Relaxed structures: amorphous SiO2/HfO2 with an oxide layer of 50% La and 50% Tc

Each slab has the added oxide between SiO2 below and HfO2 above. Learned potentials melted, quenched and relaxed it. DFT then relaxed only its middle, for up to 12 steps.

A slab (Hf24La4O116Si24Tc4), relaxed in r2SCAN:
172
Lattice="10.5 0 0 0 10.5 0 0 0 31" pbc="T T F"
O 4.976 3.59 5.28
O 7.311 4.863 5.332
O 5.118 6.359 5.34
O 6.064 8.851 5.392
O 5.819 0.955 5.481
O 8.28 0.032 5.613
O 8.697 2.614 5.586
O 0.345 1.408 5.659
O 3.318 1.573 5.758
Si 5.746 4.946 5.796
Si 4.845 2.131 6.032
O 3.46 8.271 5.995
Si 6.719 10.214 6.017
Si 8.514 4.124 6.144
O 9.864 5.05 6.09
Si 5.002 7.804 6.07
Si 9.296 1.217 6.162
Si 1.825 1.175 6.336
O 1.703 10.051 6.342
O 1.164 7.209 6.547
Si 2.095 8.552 6.822
Si 0.31 5.913 7.121
O 5.679 4.941 7.429
O 5.481 2.404 7.542
O 1.847 2.175 7.624
O 7.958 3.794 7.64
O 5.318 7.782 7.67
O 6.62 9.999 7.654
O 9.252 0.925 7.792
O 1.253 4.799 7.854
Si 6.4 3.652 8.113
O 9.771 6.56 8.147
O 2.117 8.838 8.421
Si 1.799 3.466 8.603
Si 5.643 9.071 8.603
O 8.858 8.914 8.821
O 4.357 10.012 8.921
Si 9.159 0.027 9.156
Si 9.381 7.475 9.398
O 0.497 3.03 9.497
O 3.122 3.568 9.458
Si 3.044 9.372 9.623
O 6.284 3.655 9.732
O 6.39 8.848 10.003
O 8.069 0.805 10.09
O 10.444 0.065 10.174
O 8.108 6.861 10.251
O 0.169 7.584 10.37
O 5.461 6.545 10.454
O 2.427 0.002 10.568
O 3.356 8.1 10.581
Si 6.718 7.495 10.802
Si 0.106 3.576 10.938
Si 3.092 3.917 11.044
O 10.035 5.036 11.04
O 3.165 5.509 11.041
Si 4.055 6.803 11.201
Si 5.966 3.493 11.334
Si 1.029 0.013 11.397
Si 8.24 1.473 11.567
O 4.379 3.174 11.648
O 9.445 2.637 11.655
O 1.633 3.506 11.688
O 6.848 2.241 11.877
Si 0.43 7.612 11.967
O 6.382 4.771 12.206
O 0.862 9.14 12.273
O 6.827 7.764 12.395
O 1.073 1.103 12.553
O 8.518 0.408 12.73
La 8.527 5.26 12.728
O 1.505 6.624 12.656
O 4.348 7.067 12.791
O 9.562 7.397 12.796
O 0.041 4.689 13.907
La 8.534 9.056 13.92
Si 1.4 5.625 13.951
La 1.262 2.687 14.082
O 2.556 4.524 14.065
Tc 5.667 7.016 14.099
O 4.665 0.534 14.381
O 7.379 6.794 14.55
O 5.317 8.463 14.896
O 5.003 5.782 15.002
O 8.166 4.232 15.313
O 1.264 6.573 15.261
O 2.313 9.877 15.367
Tc 3.668 0.421 15.712
O 2.966 1.958 15.947
O 9.978 8.955 15.926
O 7.286 10.07 16.031
O 8.963 1.707 16.216
O 6.234 2.165 16.203
Hf 1.345 8.158 16.299
O 0.086 3.95 16.64
Tc 7.449 1.137 16.715
Tc 9.007 4.527 16.746
O 9.008 6.208 17.059
O 3.218 7.959 17.056
O 4.525 10.437 17.161
La 8.872 8.567 17.948
O 8.147 3.742 18.094
O 0.649 7.961 18.134
O 6.417 8.398 18.445
Hf 4.315 8.619 18.449
O 7.45 0.851 18.472
O 2.759 9.481 19.553
O 4.567 7.026 19.797
O 10.131 9.729 19.774
O 10.356 3.033 19.929
Hf 8.392 3.262 20.121
Hf 1.118 8.345 20.101
O 5.113 9.847 20.128
O 6.08 2.756 20.173
O 8.359 7.183 20.16
O 0.759 6.434 20.317
Hf 6.52 0.785 20.444
Hf 6.548 7.918 20.394
O 8.294 1.479 21.102
O 2.895 4.261 21.099
O 7.536 9.575 21.051
O 2.912 1.546 21.226
O 8.303 4.789 21.179
Hf 1.178 2.966 21.348
Hf 4.484 3.07 21.496
Hf 9.686 6.253 21.478
Hf 3.613 10.102 21.461
Hf 9.427 10.247 21.544
Hf 3.81 6.421 21.573
O 2.687 8.188 21.674
O 10.371 8.318 21.946
O 5.292 1.087 22.028
O 0.321 1.166 22.036
O 5.22 4.858 22.024
O 0.32 4.608 22.122
O 5.352 7.888 22.052
O 4.114 2.941 23.666
O 9.364 2.937 23.665
O 4.116 6.434 23.661
O 9.363 6.439 23.661
O 9.362 9.949 23.657
O 4.113 9.95 23.658
O 1.389 2.939 23.864
O 6.639 2.936 23.855
O 1.386 6.436 23.858
O 6.637 6.432 23.862
O 1.387 9.94 23.855
O 6.636 9.935 23.858
Hf 0.27 1.189 24.149
Hf 5.52 1.186 24.147
Hf 0.274 8.189 24.145
Hf 5.526 8.184 24.148
Hf 0.272 4.686 24.153
Hf 5.521 4.683 24.152
Hf 8.104 2.933 25.247
Hf 2.858 6.436 25.244
Hf 8.109 6.433 25.246
Hf 2.857 9.941 25.242
Hf 8.109 9.938 25.244
Hf 2.857 2.937 25.252
O 4.147 1.189 25.62
O 9.396 1.185 25.622
O 4.149 4.688 25.624
O 9.396 4.688 25.621
O 4.15 8.19 25.614
O 9.401 8.19 25.614
O 1.705 1.186 25.676
O 6.953 1.186 25.673
O 1.708 4.69 25.678
O 6.956 4.681 25.677
O 1.711 8.189 25.667
O 6.962 8.184 25.673

A slab (Hf24La4O116Si24Tc4), relaxed in r2SCAN:
172
Lattice="10.5 0 0 0 10.5 0 0 0 32" pbc="T T F"
O 4.485 0.013 5.277
O 4.401 7.62 5.339
O 4.502 2.638 5.823
O 2.312 8.982 5.917
Si 3.951 9.093 5.875
O 3.802 5.15 6.019
Si 5.057 1.201 6.274
O 6.688 1.162 6.438
Si 4.222 6.594 6.62
O 2.048 3.235 6.651
Si 3.596 3.694 6.667
O 0.42 6.954 7.053
Si 1.615 8.083 7.126
O 8.996 0.065 7.325
O 10.227 4.294 7.276
O 4.698 9.013 7.339
O 5.656 6.439 7.362
O 2.917 7.122 7.535
O 8.428 6.353 7.552
Si 7.608 0.792 7.755
O 4.47 0.941 7.791
Si 0.862 3.185 7.751
Si 9.959 5.845 7.792
O 0.477 1.61 7.934
O 0.916 9.347 7.927
Si 10.395 0.1 8.188
O 4.059 3.789 8.214
Si 6.963 6.134 8.254
O 6.933 4.547 8.545
Si 5.059 10.08 8.487
O 8.03 2.126 8.626
O 6.671 10.283 8.653
O 1.39 3.783 9.178
O 10.113 5.726 9.394
Si 7.243 3.266 9.47
O 6.894 6.982 9.659
O 10.274 0.12 9.823
Si 4.269 3.377 9.805
O 4.323 9.572 9.765
O 5.784 2.783 9.984
Si 0.731 4.872 10.189
O 8.238 9.201 10.309
O 3.424 2.185 10.573
O 1.879 5.906 10.561
O 4.248 4.805 10.664
O 8.093 3.549 10.81
Si 9.747 9.486 10.809
O 0.021 8.042 10.856
Si 7.34 7.979 10.875
O 3.774 7.534 11.213
Si 3.279 5.997 11.309
Si 4.491 8.985 11.255
O 0.102 4.123 11.457
O 6.037 8.63 11.586
Si 3.339 1.317 11.995
Si 9.238 3.419 11.992
O 8.275 7.267 12.015
O 3.941 10.278 12.059
O 9.548 1.892 12.424
Si 9.852 7.714 12.352
O 1.803 1.132 12.461
O 9.766 9.542 12.496
O 3.095 5.644 12.855
O 4.153 2.213 13.078
O 8.622 4.178 13.24
La 6.271 4.201 13.292
O 0.07 6.829 13.393
Hf 0.292 1.002 13.657
Si 3.505 6.362 14.267
O 3.462 7.993 14.291
O 5.078 5.947 14.365
Si 4.399 1.977 14.749
O 0.921 9.606 14.687
O 5.811 2.773 14.831
O 7.45 5.756 14.816
O 4.485 0.375 14.982
O 0.772 2.247 15.082
La 10.143 5.166 15.199
O 9.167 7.983 15.28
O 9.172 0.296 15.427
O 2.557 5.732 15.384
O 3.196 2.609 15.582
Tc 10.055 9.329 15.739
O 5.79 8.094 15.797
Hf 4.02 9.148 15.8
Tc 6.402 6.425 16.019
O 8.791 3.886 16.31
Si 1.78 2.325 16.529
O 5.344 5.418 16.862
O 2.237 0.742 17.007
O 0.458 6.245 17.086
O 7.674 6.721 17.172
O 3.152 7.937 17.168
O 5.709 1.789 17.274
O 0.124 9.143 17.341
La 8.411 2.175 17.437
O 1.954 3.804 17.386
Hf 2.255 5.852 17.381
O 0.307 2.013 17.616
O 7.759 9.244 17.729
O 4.749 9.882 17.78
Hf 0.988 0.287 18.59
Tc 5.316 0.897 18.673
O 5.833 7.43 18.727
Tc 7.455 8.026 18.861
Hf 3.817 8.35 19.118
O 9.587 0.316 19.283
O 6.91 0.862 19.347
O 2.961 6.506 19.265
O 8.928 7.182 19.362
O 4.27 1.916 19.54
O 8.563 3.265 19.527
O 2.213 9.441 19.675
O 1.708 1.494 19.98
La 0.451 3.451 19.976
O 4.689 10.02 20.257
O 0.872 5.737 20.394
O 7.205 8.923 20.352
O 6.88 5.483 20.898
Hf 8.551 0.214 20.989
O 4.434 7.511 21.002
Hf 2.958 0.489 21.207
Hf 9.898 6.852 21.187
Hf 7.842 3.799 21.292
Hf 2.599 6.446 21.382
O 6.711 0.513 21.831
O 9.265 1.862 21.84
O 3.637 4.769 21.806
O 9.446 9.132 21.808
O 9.505 4.833 21.872
Hf 5.659 9.29 22.043
O 1.253 3.076 22.214
Hf 5.417 5.867 22.166
O 6.349 3.15 22.339
O 0.995 7.435 22.258
O 3.876 1.824 22.441
O 1.454 0.217 22.528
O 3.838 9.724 22.736
O 6.436 7.616 22.795
O 9.1 6.905 23.046
O 3.568 6.836 23.28
Hf 0.202 1.734 23.375
Hf 2.884 3.417 23.449
Hf 5.641 1.699 23.638
Hf 10.179 8.663 23.809
Hf 10.29 5.228 23.879
O 6.239 5.379 23.895
O 6.348 10.119 23.962
O 1.803 4.989 24.106
Hf 2.707 10.398 24.341
O 9.896 3.323 24.388
Hf 7.569 6.941 24.423
O 9.855 0.155 24.484
O 1.954 1.826 24.514
O 4.588 3.45 24.616
O 1.421 8.953 24.645
O 7.376 2.03 24.679
O 0.335 6.864 24.893
Hf 2.426 7.022 24.897
O 8.511 8.621 25.04
O 8.632 5.363 25.129
O 4.423 0.641 25.165
Hf 8.145 0.279 25.599
Hf 5.23 5.163 25.639
O 3.543 8.755 25.597
Hf 5.463 9.206 25.579
O 6.028 7.234 25.749
Hf 8.269 3.406 25.814
O 3.476 5.895 26.141
O 6.615 4.165 26.613
O 8.867 1.75 26.718
O 6.702 10.087 26.769

A slab (Hf24La4O116Si24Tc4), relaxed in r2SCAN:
172
Lattice="10.5 0 0 0 10.5 0 0 0 31" pbc="T T F"
O 0.985 2.749 5.239
O 1.237 5.369 5.366
O 4.037 5.784 5.437
O 2.121 0.061 5.613
O 10.129 0.573 5.614
O 2.299 7.861 5.591
O 9.185 4.072 5.822
Si 1.067 1.28 5.948
Si 0.334 4.105 5.936
O 6.572 4.59 5.925
Si 2.515 6.272 5.914
O 8.583 8.67 5.918
O 7.373 2.01 6.001
O 6.233 7.219 5.985
Si 5.492 5.781 6.251
Si 7.741 3.559 6.453
Si 1.964 9.177 6.488
Si 9.562 9.841 6.527
O 6.373 9.893 6.458
Si 7.108 8.425 6.617
Si 7.122 0.737 7.016
O 0.416 9.106 7.038
O 8.574 0.166 7.543
O 1.441 1.63 7.517
O 0.587 4.054 7.537
O 2.531 6.176 7.532
O 5.068 5.57 7.811
O 2.905 9.26 7.814
O 7.752 3.458 8.108
O 3.155 3.699 8.082
O 7.347 8.009 8.177
O 6.284 1.317 8.273
Si 1.657 3.068 8.254
Si 3.575 5.255 8.366
Si 7.169 2.392 9.154
Si 2.648 9.233 9.415
O 9.312 9.126 9.52
Si 7.795 8.569 9.66
O 8.488 1.731 9.831
O 1.298 10.058 9.832
O 1.477 3.241 9.871
O 4.02 9.89 9.897
O 3.463 5.183 10.011
O 2.522 7.762 10.098
O 6.696 9.703 10.095
O 6.269 3.018 10.334
Si 10.452 9.534 10.595
Si 2.174 4.383 10.812
O 7.876 7.498 10.861
Si 5.281 9.957 10.865
O 1.207 5.664 11.064
Si 8.87 1.515 11.379
Si 1.655 7.222 11.418
O 9.763 0.175 11.533
O 5.146 0.932 11.495
O 0.398 8.255 11.474
Si 6.053 2.228 11.759
O 9.739 2.761 11.96
O 5.126 8.825 12.013
O 2.824 3.678 12.116
O 7.484 1.605 12.23
La 4.758 6.081 12.293
Si 7.874 7.171 12.483
O 6.905 5.922 12.605
O 5.309 3.292 12.704
O 2.565 7.188 12.725
O 9.345 6.828 13.081
O 7.32 8.492 13.305
Si 3.83 3.43 13.468
O 0.182 4.581 13.49
Si 5.735 8.831 13.583
O 0.804 1.539 13.652
Tc 10.239 2.839 13.77
O 3.833 4.891 14.132
O 5.004 7.538 14.197
Si 9.944 5.916 14.264
O 5.412 10.231 14.288
O 3.647 2.161 14.394
O 8.775 2.393 14.431
O 0.669 6.478 15.13
O 8.906 5.339 15.335
La 2.913 7.058 15.297
O 8.153 0.088 15.58
Hf 4.024 0.459 15.593
O 1.897 0.98 15.739
O 0.46 3.14 15.659
O 3.259 9.253 15.823
O 6.045 4.086 15.927
Tc 1.779 2.408 16.746
O 5.726 0.26 16.9
O 2.432 3.998 16.967
Tc 7.448 0.246 17.073
La 10.165 5.15 17.198
O 4.716 6.103 17.172
Tc 5.886 4.868 17.386
O 3.543 1.745 17.475
O 7.934 1.759 17.817
O 7.466 5.507 17.773
O 0.912 6.853 17.873
O 7.938 9.417 18.035
O 0.758 1.944 18.062
O 5.42 3.612 18.534
Hf 4.075 2.133 19.533
O 9.665 5.87 19.642
O 2.36 3.291 19.748
La 7.746 7.415 19.664
O 5.603 8.757 19.682
O 2.536 0.804 19.833
O 5.972 1.143 19.797
O 9.591 3.25 19.753
Hf 0.921 7.098 19.785
O 9.507 0.745 19.9
O 2.706 5.98 19.873
O 5.774 6.071 19.855
Hf 7.893 1.978 20
Hf 0.751 2.037 20.195
O 2.398 8.509 20.166
Hf 4.201 7.417 20.341
O 10.062 8.481 20.364
O 4.439 3.551 21.089
O 7.54 3.595 21.099
Hf 2.541 4.608 21.313
Hf 9.522 4.705 21.277
Hf 5.917 10.049 21.253
Hf 5.985 4.829 21.399
O 7.63 8.94 21.389
Hf 9.373 9.957 21.412
Hf 2.676 10.069 21.404
O 0.747 3.448 21.667
O 0.78 6.01 21.727
O 0.792 0.557 21.792
O 4.249 0.84 21.789
O 7.747 0.914 21.779
O 7.824 6.01 21.792
O 4.312 8.798 21.82
O 4.236 6.042 21.91
O 2.506 4.881 23.485
O 6.015 4.886 23.481
O 9.512 4.885 23.487
O 2.508 10.129 23.483
O 6.017 10.132 23.481
O 9.518 10.132 23.476
O 2.51 2.153 23.683
O 6.013 2.157 23.673
O 9.511 2.159 23.674
O 2.52 7.406 23.68
O 6.02 7.409 23.671
O 9.523 7.407 23.679
Hf 0.759 1.039 23.966
Hf 4.263 1.041 23.968
Hf 7.765 1.041 23.962
Hf 0.769 6.289 23.973
Hf 4.269 6.292 23.966
Hf 7.769 6.292 23.967
Hf 2.511 3.624 25.068
Hf 6.014 3.626 25.062
Hf 9.512 3.625 25.068
Hf 2.521 8.874 25.068
Hf 6.022 8.874 25.063
Hf 9.522 8.877 25.064
O 0.763 4.914 25.445
O 4.262 4.916 25.434
O 7.76 4.917 25.44
O 0.764 10.163 25.437
O 4.266 10.165 25.436
O 7.773 10.165 25.431
O 0.757 2.472 25.495
O 4.265 2.476 25.493
O 7.761 2.475 25.491
O 0.774 7.722 25.5
O 4.276 7.724 25.495
O 7.769 7.725 25.492

A slab (Hf24La4O116Si24Tc4), relaxed in r2SCAN:
172
Lattice="10.5 0 0 0 10.5 0 0 0 31" pbc="T T F"
O 3.092 10.142 5.247
O 5.09 1.649 5.264
O 2.459 2.173 5.28
O 7.808 2.2 5.529
O 2.63 7.328 5.554
Si 3.602 1.123 5.75
O 10.441 2.784 5.844
O 6.095 4.151 5.791
O 2.141 4.635 5.937
O 9.418 0.23 6.008
Si 6.279 2.517 5.981
O 0.182 6.115 6
Si 3.26 8.761 6.097
Si 1.507 3.139 6.176
Si 9.194 1.832 6.306
Si 1.749 6.162 6.33
O 4.846 8.746 6.32
O 8.343 5.433 6.436
O 9.32 8.074 6.564
O 6.265 6.781 6.736
Si 6.777 5.261 6.781
Si 9.443 6.507 6.936
O 7.219 9.412 6.859
Si 8.832 9.543 6.96
Si 6.088 8.315 7.227
O 3.617 1.126 7.38
O 6.202 2.205 7.58
O 2.619 8.9 7.575
O 1.699 2.822 7.771
O 8.988 1.961 7.93
O 1.749 6.509 7.937
O 6.53 4.688 8.281
Si 3.077 2.262 8.407
O 4.138 3.494 8.508
O 9.324 9.931 8.459
O 9.465 6.393 8.567
Si 2.61 7.685 8.649
Si 5.746 3.326 8.658
O 5.972 8.357 8.859
O 3.969 6.852 8.963
Si 9.26 0.897 9.138
O 3.064 1.604 9.879
Si 5.14 7.456 9.902
O 0.151 1.159 9.958
O 1.95 8.204 10.021
O 6.144 2.906 10.143
Si 9.737 6.154 10.132
O 8.089 0.878 10.254
O 0.442 5.164 10.468
O 5.901 6.214 10.532
O 8.405 5.534 10.837
O 9.993 7.634 10.794
O 4.599 8.372 11.111
Si 0.925 8.201 11.291
Si 0.461 0.821 11.524
Si 3.324 1.604 11.47
Si 7.037 5.831 11.606
Si 5.966 3 11.738
O 0.783 9.762 11.751
O 4.065 0.265 11.938
Si 8.08 0.792 11.879
O 1.76 1.733 12.03
O 4.331 2.793 11.987
O 9.608 1.26 12.345
O 6.492 4.439 12.277
O 7.879 9.755 12.34
O 6.894 1.809 12.363
Si 4.402 9.274 12.429
La 1.031 4.689 12.548
O 1.404 7.233 12.506
O 7.206 7.073 12.635
Si 7.219 8.591 13.296
O 3.095 8.863 13.302
O 5.665 9.098 13.4
O 9.94 5.294 13.835
O 2.747 5.73 13.999
Tc 2.543 7.404 14.33
O 1.935 3.117 14.547
O 7.953 8.412 14.696
O 5.386 4.327 14.783
O 7.776 0.964 14.863
O 1.128 7.678 15.305
La 9.208 6.569 15.356
O 3.819 7.584 15.389
O 9.856 10.043 16.042
Tc 1.548 3.038 16.201
O 7.817 4.284 16.226
Tc 8.426 0.433 16.313
Tc 6.085 3.963 16.265
O 0.101 3.974 16.402
O 1.28 1.405 16.605
O 5.732 2.336 16.713
O 2.873 3.634 17.106
O 3.267 9.535 17.188
O 8.911 1.82 17.25
O 7.276 10.034 17.272
O 5.363 4.912 17.481
O 9.256 5.885 17.727
La 1.177 9.784 17.998
Hf 9.155 3.897 18.184
O 9.31 8.73 18.534
La 4.453 2.684 18.95
Hf 4.219 9.502 18.873
O 0.319 3.337 19.042
O 7.468 3.387 19.086
O 3.002 0.748 19.166
Hf 7.548 9.37 19.336
O 5.813 0.401 19.396
Hf 9.439 6.886 19.447
O 5.74 8.206 19.361
O 2.626 8.438 19.467
O 0.717 6.925 20.107
O 0.578 0.349 20.157
O 2.671 3.834 20.257
O 9.215 4.974 20.277
O 7.871 7.619 20.405
O 5.386 4.09 20.535
O 8.263 0.14 20.637
Hf 0.603 3.918 20.914
Hf 7.464 3.897 21.018
Hf 2.495 0.534 21.103
O 4.098 9.731 21.138
Hf 2.249 7.509 21.188
O 4.094 6.466 21.271
Hf 5.956 7.409 21.303
Hf 5.691 0.563 21.446
O 4.085 1.87 21.402
O 9.338 2.753 21.365
Hf 9.83 0.882 21.549
Hf 3.827 4.428 21.69
O 1.313 2.153 21.905
O 1.76 5.509 21.945
O 6.849 5.699 21.925
O 6.798 2.214 21.956
O 6.533 9.23 21.959
O 1.617 9.267 21.967
O 0.129 0.491 23.548
O 0.124 3.987 23.549
O 5.378 0.486 23.56
O 5.374 3.981 23.562
O 0.126 7.489 23.55
O 5.375 7.477 23.562
O 2.658 0.486 23.744
O 2.654 3.99 23.746
O 2.655 7.489 23.746
O 7.906 0.484 23.754
O 7.901 3.981 23.762
O 7.904 7.483 23.757
Hf 1.54 2.237 24.028
Hf 6.789 2.231 24.049
Hf 1.539 5.738 24.03
Hf 6.789 5.732 24.048
Hf 1.54 9.238 24.03
Hf 6.792 9.233 24.044
Hf 4.124 0.484 25.141
Hf 9.381 0.485 25.139
Hf 4.122 3.986 25.143
Hf 9.381 3.982 25.141
Hf 4.123 7.485 25.143
Hf 9.379 7.484 25.14
O 0.176 2.237 25.506
O 5.419 2.232 25.521
O 0.175 5.736 25.507
O 5.42 5.73 25.521
O 0.175 9.24 25.505
O 5.419 9.234 25.511
O 2.977 2.237 25.557
O 8.234 2.231 25.574
O 2.977 5.739 25.562
O 8.235 5.736 25.57
O 2.976 9.236 25.565
O 8.233 9.236 25.57

A slab (Hf24La4O116Si24Tc4), relaxed in r2SCAN:
172
Lattice="10.5 0 0 0 10.5 0 0 0 31" pbc="T T F"
O 4.387 8.602 5.222
O 2.157 7.042 5.362
O 7.006 9.18 5.387
O 1.742 9.541 5.44
O 4.971 0.527 5.632
O 9.665 8.575 5.649
Si 2.89 8.423 5.797
Si 5.517 9.542 5.938
O 10.315 5.756 6.041
O 5.868 2.868 6.076
O 2.182 4.626 6.101
O 7.888 6.806 6.145
O 10.125 0.453 6.169
O 8.047 4.34 6.246
Si 8.16 8.385 6.22
Si 1.388 6 6.339
Si 0.329 9.527 6.259
O 3.144 2.26 6.384
Si 4.702 1.822 6.543
O 0.4 2.81 6.56
Si 8.85 5.644 6.71
Si 1.938 3.24 6.864
Si 7.188 3.207 6.968
Si 9.874 1.693 7.141
O 8.286 2.009 7.123
O 3.113 8.473 7.414
O 5.635 9.435 7.552
O 8.072 8.752 7.815
O 0.643 9.047 7.797
O 1.496 6.551 7.87
O 4.987 1.571 8.136
O 8.966 5.626 8.333
Si 1.843 8.073 8.338
O 1.97 3.516 8.449
O 6.578 3.609 8.438
O 10.328 1.296 8.626
Si 6.776 9.222 8.678
Si 5.51 2.667 9.233
O 7.324 10.468 9.568
O 5.998 8.23 9.71
Si 2.587 3.018 9.849
O 4.168 3.339 9.796
Si 9.302 6.089 9.844
O 2.218 8.125 9.889
O 9.064 7.718 10.004
Si 0.457 1.069 10.08
O 2.045 1.48 10.052
O 0.235 5.509 10.32
O 6.232 2.092 10.548
O 0.197 10.055 10.606
Si 6.815 0.659 10.954
O 10.17 2.026 11.145
O 2.067 3.849 11.1
O 8.372 5.849 11.219
Si 5.644 8.573 11.262
Si 2.588 7.832 11.443
Si 8.417 7.489 11.53
O 5.649 10.181 11.522
Si 1.184 5.092 11.576
O 4.188 8.014 11.688
O 2.18 6.335 11.867
O 6.969 8.009 12.03
O 7.968 0.859 12.06
Si 0.174 9.431 12.121
O 1.669 8.833 12.347
O 9.568 8.255 12.413
Si 9.415 1.471 12.477
O 0.459 4.631 12.934
O 10.292 0.21 13.075
O 9.265 2.676 13.53
O 7.31 6.019 13.663
Si 10.161 3.899 14.156
O 4.701 3.155 14.741
O 5.611 9.461 14.728
O 2.337 9.813 14.809
O 9.337 5.117 14.879
Tc 7.281 5.488 15.241
O 0.527 3.337 15.397
O 7.296 3.727 15.517
O 5.584 5.756 15.619
O 0.649 7.828 15.885
O 3.075 4.88 16.057
Tc 2.069 8.777 16.093
Tc 4.027 3.493 16.231
Tc 6.145 10.009 16.216
O 6.189 1.249 16.289
O 3.375 7.686 16.301
O 7.898 6.487 16.542
O 7.685 9.364 16.537
O 3.102 2.111 16.646
La 0.073 5.469 16.903
O 8.83 1.279 17.331
Hf 7.498 2.649 17.341
La 0.561 1.939 17.351
O 5.084 9.383 17.444
O 5.306 3.779 17.522
O 1.846 9.789 17.498
O 8.89 4.002 17.76
La 5.196 6.708 17.784
O 1.495 4.043 17.891
La 8.757 9.443 19.076
O 6.582 7.988 19.198
O 7.036 2.836 19.324
O 0.265 8.107 19.259
O 6.752 0.195 19.444
O 0.3 0.308 19.38
O 3.859 5.56 19.371
O 3.56 8.138 19.38
O 6.915 5.376 19.513
O 10.427 5.452 19.537
O 3.519 0.191 19.598
O 10.487 2.892 19.596
O 3.485 3.02 19.632
Hf 1.822 9.377 19.789
Hf 5.259 4.032 19.896
Hf 1.714 4.06 19.881
Hf 8.77 4.149 19.876
Hf 5.181 9.437 19.89
O 8.701 7.879 20.908
Hf 7.051 1.421 21.049
Hf 3.533 6.788 21.04
Hf 6.99 6.803 21.007
Hf 10.491 6.892 20.962
Hf 10.479 1.447 21.067
Hf 3.485 1.545 21.088
O 1.718 2.611 21.346
O 5.336 2.601 21.287
O 8.688 2.677 21.269
O 1.795 7.941 21.27
O 5.249 7.931 21.339
O 8.77 0.155 21.391
O 1.84 5.424 21.408
O 1.739 0.092 21.502
O 5.263 0.112 21.546
O 5.226 5.337 21.508
O 8.718 5.421 21.49
O 0.013 1.272 23.159
O 3.512 1.267 23.16
O 7.007 1.27 23.162
O 0.005 6.521 23.163
O 3.505 6.521 23.164
O 7.007 6.518 23.164
O 0.006 3.995 23.357
O 3.508 3.993 23.35
O 7.004 3.993 23.355
O 0.003 9.244 23.358
O 3.506 9.242 23.36
O 7.01 9.24 23.352
Hf 1.757 5.111 23.643
Hf 5.255 5.112 23.645
Hf 8.755 5.11 23.645
Hf 1.756 10.358 23.642
Hf 5.259 10.358 23.644
Hf 8.756 10.36 23.643
Hf 0.008 2.523 24.743
Hf 3.509 2.523 24.741
Hf 7.005 2.525 24.746
Hf 0.001 7.773 24.748
Hf 7.006 7.774 24.747
Hf 3.503 7.772 24.75
O 1.761 1.227 25.114
O 5.26 1.23 25.116
O 8.76 1.233 25.111
O 1.754 6.477 25.119
O 5.253 6.48 25.12
O 8.754 6.48 25.119
O 1.76 3.669 25.166
O 5.254 3.674 25.173
O 8.754 3.673 25.172
O 1.75 8.919 25.172
O 5.259 8.921 25.171
O 8.752 8.925 25.178
